Relaxed surfaces of ScWMo2 (Fm-3m)

Miller indices refer to the conventional cell with roughly a = 6.5 Å. A slab's termination, or an adsorbate's site, needn't be the most stable one. Unless it was free, the lattice is the bulk crystal's, which may come from another functional.

A (311) slab (28 Mo, 14 Sc and 14 W atoms), relaxed in r2SCAN:
56
Lattice="7.851 0 0 2.617 8.6796 0 0 0 28.4294" pbc="T T F"
Sc 2.8 8.671 7.407
Mo 8.975 4.279 7.927
Mo 5.34 0.738 8.09
W 2.873 1.519 8.651
W 3.705 6.013 8.721
Mo 7.993 2.361 8.948
Mo 9.192 6.655 8.934
Sc 5.42 3.347 8.977
Sc 6.523 7.28 9.07
Mo 2.643 3.916 9.825
Mo 3.974 8.289 9.845
W 6.541 0.394 10.309
W 7.83 4.731 10.464
Mo 4.014 1.18 10.759
Mo 5.206 5.508 10.828
Sc 1.371 1.961 11.359
Sc 2.591 6.314 11.401
Mo 6.544 2.775 11.719
Mo 7.816 7.097 11.746
W 3.96 3.556 12.329
W 5.253 7.86 12.263
Mo 7.85 0.01 12.761
Mo 9.145 4.327 12.796
Sc 5.259 0.786 13.211
Sc 6.539 5.124 13.264
Mo 2.648 1.563 13.748
Mo 3.933 5.923 13.762
W 7.851 2.367 14.215
W 9.159 6.707 14.215
Mo 5.203 3.171 14.681
Mo 6.535 7.49 14.667
Sc 2.592 3.948 15.218
Sc 3.929 8.289 15.165
Mo 6.557 0.407 15.633
Mo 7.852 4.724 15.668
W 3.89 1.179 16.1
W 5.215 5.554 16.166
Mo 1.307 1.959 16.71
Mo 2.652 6.317 16.683
Sc 7.877 7.1 17.028
Sc 6.48 2.774 17.07
Mo 5.262 7.906 17.601
Mo 3.837 3.555 17.67
W 0.021 0.003 17.965
W 1.309 4.34 18.12
Mo 5.208 0.819 18.605
Mo 6.494 5.125 18.584
Sc 3.945 6.134 19.359
Sc 2.431 1.388 19.453
Mo 7.709 2.373 19.481
Mo 9.127 6.758 19.496
W 6.763 7.401 19.708
W 4.978 3.215 19.779
Mo 2.511 3.996 20.34
Mo 6.727 0.455 20.502
Sc 7.668 4.743 21.022

A (110) slab (14 Mo, 7 Sc and 7 W atoms), relaxed in r2SCAN:
28
Lattice="4.5328 0 0 0 6.4103 0 0 0 28.4983" pbc="T T F"
Sc 0 0 7.213
Mo 2.266 1.677 7.501
Mo 2.266 4.733 7.501
W 0 3.205 7.701
W 2.266 0 9.647
Mo 0 1.588 9.679
Mo 0 4.823 9.679
Sc 2.266 3.205 9.797
Sc 0 0 11.96
Mo 2.266 1.59 11.983
W 0 3.205 12.02
Mo 2.266 4.82 11.983
W 2.266 0 14.249
Mo 0 1.607 14.249
Sc 2.266 3.205 14.249
Mo 0 4.803 14.249
Sc 0 0 16.538
Mo 2.266 1.59 16.515
W 0 3.205 16.478
Mo 2.266 4.82 16.515
Sc 2.266 3.205 18.701
Mo 0 1.588 18.819
Mo 0 4.823 18.819
W 2.266 0 18.851
W 0 3.205 20.797
Mo 2.266 1.677 20.997
Mo 2.266 4.733 20.997
Sc 0 0 21.286

A (511) slab (36 Mo, 18 Sc and 18 W atoms), relaxed in r2SCAN:
72
Lattice="9.0655 0 0 -2.2664 11.7764 0 0 0 26.0029" pbc="T T F"
Mo -0.048 10.382 7.417
Mo 4.6 10.404 7.415
W 4.537 0.847 7.828
Sc 2.216 3.089 7.867
Sc 6.854 3.096 7.876
Mo 2.26 10.194 8.491
Mo 6.798 10.33 8.57
W 0.004 5.041 8.934
W 4.529 5.143 8.919
Sc 6.817 7.479 8.924
Mo 2.286 0.451 8.979
Mo 6.782 0.455 8.988
Sc 2.245 7.45 8.994
Mo 0.006 2.648 9.561
Mo 4.533 2.638 9.591
W 0.022 9.569 10.059
W 4.504 9.578 10.052
Mo 2.282 4.809 10.169
Mo 6.784 4.809 10.164
Sc 0.004 0.087 10.642
Sc 4.529 0.025 10.686
Mo -0.005 6.973 10.762
Mo 4.536 6.967 10.752
W 2.256 2.236 11.185
W 6.812 2.232 11.183
Mo 6.793 9.132 11.353
Mo 2.269 9.107 11.46
Sc -0.001 4.403 11.78
Sc 4.535 4.396 11.767
Mo -0.004 11.329 12.115
Mo 4.537 11.334 12.111
W 2.265 6.571 12.328
W 6.801 6.573 12.284
Mo 0 1.78 12.745
Mo 4.532 1.781 12.745
Sc 0 8.723 13.001
Sc 4.533 8.723 13.001
Mo 2.267 3.891 13.258
Mo 6.799 3.889 13.258
W 2.264 10.874 13.719
W 6.801 10.875 13.675
Mo 0.004 6.117 13.888
Mo 4.528 6.113 13.892
Sc 2.267 1.267 14.222
Sc 6.797 1.274 14.236
Mo 6.796 8.339 14.543
Mo 2.272 8.314 14.65
W 0.011 3.434 14.818
W 4.52 3.438 14.82
Mo 0.005 10.474 15.241
Sc 6.803 5.646 15.317
Mo 4.529 10.48 15.25
Sc 2.262 5.584 15.361
Mo -0.016 0.861 15.834
Mo 4.548 0.861 15.839
W -0.022 7.878 15.944
W 4.561 7.868 15.951
Mo 2.261 3.023 16.442
Mo 6.799 3.033 16.412
Mo -0.02 5.219 17.024
Mo 4.55 5.215 17.015
Sc 6.821 9.997 17.009
W 6.803 0.527 17.084
W 2.262 0.629 17.069
Sc 2.248 9.968 17.078
Mo 2.267 7.117 17.433
Mo 6.806 7.252 17.512
Sc 0.051 2.581 18.136
Sc 4.477 2.575 18.127
W 6.795 4.823 18.175
Mo 4.465 7.042 18.588
Mo 0.048 7.065 18.586

A (111) slab (16 Mo, 8 Sc and 8 W atoms), relaxed in r2SCAN:
32
Lattice="4.5328 0 0 0 7.851 0 0 0 29.7039" pbc="T T F"
Sc 0 7.847 7.406
Mo 0 2.674 8.604
Mo 2.266 6.478 8.563
W 2.266 1.233 9.384
W 0 5.321 9.401
Mo 2.266 3.886 9.957
Mo 0 0.039 10.158
Sc 0 2.641 11.18
Sc 2.266 6.527 11.215
Mo 2.266 1.325 12.066
Mo 0 5.229 12.075
W 0 0.005 13.016
W 2.266 3.926 13.009
Mo 0 2.619 13.935
Mo 2.266 6.546 13.962
Sc 2.266 1.32 14.852
Sc 0 5.222 14.852
Mo 0 7.848 15.742
Mo 2.266 3.923 15.769
W 0 2.617 16.694
W 2.266 6.537 16.688
Mo 2.266 1.314 17.629
Mo 0 5.217 17.638
Sc 0 0.015 18.489
Sc 2.266 3.901 18.523
Mo 2.266 6.503 19.546
Mo 0 2.657 19.747
W 2.266 1.221 20.303
W 0 5.31 20.32
Mo 0 0.065 21.141
Mo 2.266 3.868 21.1
Sc 2.266 6.547 22.298

A (531) slab (40 Mo, 20 Sc and 20 W atoms), relaxed in r2SCAN:
80
Lattice="7.851 0 0 2.617 15.4823 0 0 0 25.7354" pbc="T T F"
Sc 10.344 15.325 7.46
Sc 2.768 4.14 7.912
Mo 1.59 7.967 7.944
Mo 2.369 1.458 8.101
W 5.338 1.935 8.19
Mo 7.983 2.622 8.341
W 6.694 9.676 8.336
Mo 9.1 10.369 8.444
Sc 3.885 11.178 8.351
Mo 5.406 4.324 8.799
Mo 6.554 12.063 8.816
W 7.872 5.256 9.213
Sc 5.119 7.108 9.228
W 9.182 12.959 9.293
Mo 3.877 13.89 9.349
Sc 6.512 14.779 9.279
Mo 2.496 6.32 9.439
Mo 6.477 0.225 9.838
Mo 7.87 7.976 9.864
Mo 3.847 2.09 10.173
W 1.165 0.919 10.278
W 2.695 8.914 10.345
Mo 5.299 9.744 10.466
Sc 6.568 2.88 10.753
Mo 1.359 3.75 10.802
Sc 7.895 10.607 10.884
Mo 2.664 11.483 11.014
W 3.952 4.688 11.161
W 5.224 12.401 11.186
Mo 6.552 5.575 11.442
Mo 7.829 13.289 11.48
Sc 1.316 6.431 11.865
Sc 2.593 14.098 11.859
Mo 3.968 7.31 12.043
Mo 5.236 15.021 11.991
W 5.195 0.417 12.216
W 6.517 8.158 12.356
Mo 7.852 1.3 12.592
Mo 9.219 9.053 12.704
Sc 2.592 2.201 12.759
Mo 5.175 3.112 13.031
Sc 3.951 9.963 12.976
Mo 6.541 10.864 13.143
W 7.877 4.007 13.379
W 9.199 11.747 13.52
Mo 2.574 4.855 13.692
Mo 3.924 12.626 13.744
Sc 5.226 5.734 13.87
Sc 6.566 13.549 13.876
Mo 7.841 6.589 14.294
Mo 9.181 14.358 14.255
W 3.935 15.246 14.55
W 2.59 7.476 14.574
Mo 3.879 0.681 14.721
Sc 6.498 1.558 14.852
Mo 5.184 8.415 14.934
Sc 7.825 9.284 14.982
Mo 1.244 2.421 15.269
W 3.848 3.251 15.39
W 5.377 11.246 15.457
Mo 2.695 10.074 15.563
Mo 6.524 4.189 15.871
Mo 7.917 11.94 15.897
Mo 4.046 5.844 16.297
Mo 5.282 13.757 16.386
W 7.828 14.687 16.443
Sc 1.423 5.057 16.507
W 6.522 6.909 16.522
Sc 2.647 12.868 16.457
Mo 7.839 0.101 16.919
Mo 8.987 7.841 16.936
Mo 5.293 1.796 17.291
Sc 2.658 0.987 17.385
W 7.699 2.488 17.399
Mo 6.41 9.543 17.394
W 9.055 10.229 17.546
Mo 4.174 10.706 17.635
Mo 4.953 4.198 17.791
Sc 3.775 8.024 17.823
Sc 6.666 12.322 18.275

A (531) slab (20 Mo, 10 Sc and 10 W atoms), relaxed in r2SCAN with the first 16 atoms held:
40
Lattice="7.851 0 0 -1.3085 7.7411 0 0 0 25.4645" pbc="T T F"
Sc 3.925 5.972 10.701
Mo 3.925 0.664 10.971
W 2.617 3.096 11.242
Mo 1.308 5.529 11.513
Sc 1.308 0.221 11.784
Mo 0 2.654 12.055
W 6.542 5.087 12.326
Mo 5.234 7.52 12.597
Sc 5.234 2.212 12.868
Mo 3.925 4.645 13.139
W 2.617 7.078 13.409
Mo 2.617 1.769 13.68
Sc 1.308 4.202 13.951
Mo 0 6.635 14.222
W 0 1.327 14.493
Mo 6.542 3.76 14.764
Sc -0.532 6.839 7.184
Mo 7.039 1.327 7.908
Mo 4.14 7.196 8.204
Sc 3.965 1.879 8.274
W 5.156 4.822 8.302
Mo 2.737 4.465 8.801
Mo 1.286 1.386 9.215
Sc 0.052 3.952 9.346
W 1.424 6.844 9.257
Mo 6.543 6.443 9.799
W 6.493 1.093 10.352
Mo 5.232 3.523 10.42
Sc 5.222 6.185 14.916
Mo 5.237 0.846 15.317
W 3.967 3.278 15.445
Mo 2.59 5.743 15.91
Sc 2.6 0.593 16.446
Mo 1.272 2.992 16.387
W -0.096 5.334 16.473
Mo 7.749 0.016 16.887
Mo 5.165 4.956 17.327
Sc 6.366 2.491 17.43
W 4.102 7.226 17.432
Mo 2.844 4.157 17.806

A (311) slab (14 Mo, 7 Sc and 7 W atoms), relaxed in r2SCAN with the first 10 atoms held:
28
Lattice="4.5328 0 0 -2.2664 7.5167 0 0 0 27.9462" pbc="T T F"
Mo 0 5.467 11.799
W 0 2.733 12.282
Mo 0 0 12.765
Sc 2.266 4.783 13.248
Mo 2.266 2.05 13.732
W 0 6.833 14.215
Mo 0 4.1 14.698
Sc 0 1.367 15.181
Mo 2.266 6.15 15.664
W 2.266 3.417 16.147
Sc 0 1.055 7.032
Mo 2.266 5.898 8.063
W 2.266 2.139 8.678
Mo 0 7.043 8.663
Sc 0 4.192 9.087
Mo 0 1.309 9.757
W 2.266 6.155 10.515
Mo 2.266 3.461 10.778
Sc 2.266 0.673 11.309
Mo 2.266 0.736 16.701
Sc 0 5.479 17.043
Mo 0 2.77 17.673
W 0 0.049 18.007
Mo 2.266 4.765 18.624
Sc 2.266 1.89 19.383
Mo 0 6.679 19.439
W 0 4.17 19.744
Mo 2.266 6.306 20.522

A (210) slab (32 Mo, 16 Sc and 16 W atoms), relaxed in r2SCAN:
64
Lattice="6.4103 0 0 0 14.3338 0 0 0 26.3671" pbc="T T F"
Sc 0 0.166 7.415
W 3.205 14.18 7.81
Mo 1.622 12.257 8.178
Mo 4.788 12.257 8.178
Mo 1.618 5.511 8.476
Mo 4.792 5.511 8.476
Sc 0 9.984 8.537
Sc 3.205 3.027 8.577
W 3.205 10.189 8.994
W 0 3.134 9.086
Mo 1.681 7.791 9.475
Mo 4.73 7.791 9.475
Mo 1.614 0.772 9.567
Mo 4.796 0.772 9.567
W 0 12.913 10.255
Sc 3.205 12.928 10.413
W 3.205 5.729 10.494
Sc 0 5.829 10.566
Mo 1.585 10.749 10.92
Mo 4.825 10.749 10.92
Mo 1.596 3.606 10.985
Mo 4.814 3.606 10.985
Sc 0 1.439 11.735
W 3.205 1.452 11.748
Sc 3.205 8.609 11.697
W 0 8.667 11.684
Mo 1.586 13.626 12.48
Mo 4.824 13.626 12.48
Mo 1.633 6.473 12.597
Mo 4.778 6.473 12.597
Sc 0 11.497 13.113
W 3.205 11.483 13.132
W 0 4.284 13.235
Sc 3.205 4.27 13.254
Mo 1.572 9.294 13.77
Mo 4.838 9.294 13.77
Mo 1.619 2.141 13.887
Mo 4.791 2.141 13.887
W 0 14.315 14.619
Sc 3.205 14.328 14.632
W 3.205 7.1 14.684
Sc 0 7.159 14.671
Mo 1.62 5.018 15.447
Mo 4.791 5.018 15.447
Mo 1.609 12.162 15.382
Mo 4.801 12.162 15.382
Sc 3.205 9.938 15.801
W 0 10.039 15.873
Sc 0 2.839 15.954
W 3.205 2.855 16.112
Mo 1.591 0.661 16.8
Mo 4.82 0.661 16.8
Mo 1.524 7.976 16.892
Mo 4.886 7.976 16.892
W 3.205 12.633 17.282
W 0 5.579 17.373
Sc 3.205 5.783 17.83
Sc 0 12.74 17.79
Mo 1.587 10.256 17.891
Mo 4.823 10.256 17.891
Mo 1.583 3.51 18.189
Mo 4.827 3.51 18.189
W 0 1.587 18.557
Sc 3.205 1.267 18.952
